Relaxed structures: Si0.25Ge0.65625Sn0.09375/Si0.53125Ge0.46875 on Ge(110)

Each layer is strained to the substrate's lattice, and an alloy is one quasirandom cell.

A superlattice of the two layers (Ge72Si50Sn6), relaxed in r2SCAN:
128
Lattice="7.9903 0 0 0 11.3 0 0 0 31.5703" pbc="T T T"
Si 4.085 0.1 1.034
Ge 7.903 0.094 0.975
Ge 1.98 4.265 0.975
Ge 6.013 4.266 0.952
Ge 4.006 5.661 0.978
Si 7.98 5.654 1.035
Sn 2.024 9.905 1.009
Ge 5.962 9.916 1.038
Ge 7.96 1.552 2.907
Ge 4.039 1.447 3.018
Ge 2.02 2.872 3
Ge 5.978 2.934 3.004
Si 4.026 6.968 2.986
Si 7.951 6.98 3.004
Ge 2.007 8.231 2.975
Ge 5.972 8.407 3.005
Ge 4.089 0.048 5.049
Sn 7.905 0.075 5.009
Ge 1.996 4.268 5.031
Ge 4.016 5.666 5.019
Sn 2.072 9.755 5.045
Ge 5.995 4.246 5.073
Ge 7.967 5.689 5.059
Ge 5.924 9.759 5.06
Ge 4.061 1.463 7.071
Ge 7.941 1.555 7.117
Ge 2.019 2.871 7.059
Si 5.984 2.908 7.071
Ge 4.02 7.046 7.067
Si 7.955 7.046 7.084
Si 1.973 8.284 7.088
Si 6 8.443 7.069
Si 4.095 0.07 9.036
Ge 7.897 0.078 9.045
Ge 1.982 4.309 9.045
Ge 6.009 4.283 9.034
Si 7.967 5.679 9.038
Ge 5.968 9.882 9.024
Ge 4.016 5.661 9.076
Sn 2.021 9.885 9.058
Ge 4.039 1.436 11.017
Ge 7.961 1.523 10.986
Ge 2.013 2.861 11.028
Si 7.952 6.99 11.018
Ge 5.977 8.412 11.025
Ge 5.986 2.919 11.062
Si 4.025 6.99 11.058
Ge 2.002 8.253 11.069
Ge 4.089 0.045 13.047
Sn 7.903 0.069 13.101
Ge 5.996 4.242 13.139
Ge 1.996 4.264 13.054
Ge 4.008 5.672 13.081
Ge 7.978 5.695 13.067
Ge 5.918 9.752 13.081
Sn 2.077 9.754 13.155
Ge 4.041 1.444 15.063
Ge 2.024 2.868 15.074
Si 5.971 2.897 15.148
Si 7.974 7.062 15.083
Si 5.996 8.414 15.077
Ge 7.953 1.547 15.209
Ge 4.011 7.012 15.165
Si 1.987 8.344 15.253
Ge 7.944 5.633 17.038
Si 1.991 9.856 17.048
Ge 5.999 9.857 17.007
Ge 3.968 11.271 17.038
Si 5.958 4.227 17.087
Ge 2.03 4.256 17.093
Si 4.036 5.614 17.121
Ge 0.027 11.286 17.094
Si 0 1.431 19.018
Si 3.993 1.426 18.981
Si 1.997 2.781 19.014
Si 5.991 2.77 18.956
Si 0 7.043 18.997
Si 3.996 7.036 19.005
Ge 1.998 8.434 18.977
Ge 5.993 8.432 19.014
Si 4.023 0.015 20.878
Si 7.961 0.016 20.902
Si 1.999 4.233 20.897
Ge 5.99 4.234 20.888
Si 0.028 5.605 20.869
Si 3.966 5.608 20.884
Ge 1.999 9.952 20.902
Si 5.989 9.95 20.89
Ge 3.995 1.451 22.82
Ge 7.988 1.46 22.831
Si 2.001 2.847 22.817
Ge 0 7.037 22.812
Ge 3.996 7.015 22.843
Ge 5.988 8.483 22.801
Si 5.987 2.848 22.863
Ge 2.003 8.479 22.855
Ge 0.034 0.006 24.814
Ge 3.961 0.005 24.822
Ge 2.027 4.214 24.809
Si 5.963 4.209 24.796
Si 4.026 5.614 24.814
Ge 7.957 5.613 24.825
Si 1.996 9.887 24.781
Ge 5.994 9.89 24.806
Si 0 1.454 26.736
Si 5.986 2.783 26.69
Si 3.994 7.019 26.72
Ge 2.002 8.427 26.673
Si 3.993 1.442 26.766
Si 2.002 2.794 26.771
Si 0.002 7.041 26.769
Ge 5.988 8.426 26.779
Si 7.961 0.021 28.607
Ge 5.99 4.244 28.61
Si 0.019 5.606 28.649
Si 3.975 5.605 28.611
Ge 1.995 9.956 28.588
Si 4.023 0.019 28.658
Si 2 4.24 28.659
Si 5.993 9.956 28.653
Ge 7.975 1.472 30.531
Ge 4.008 7.054 30.529
Ge 1.989 8.424 30.475
Ge 4.013 1.464 30.612
Si 1.996 2.85 30.584
Si 5.997 2.856 30.571
Ge 7.974 7.023 30.605
Ge 5.995 8.514 30.581
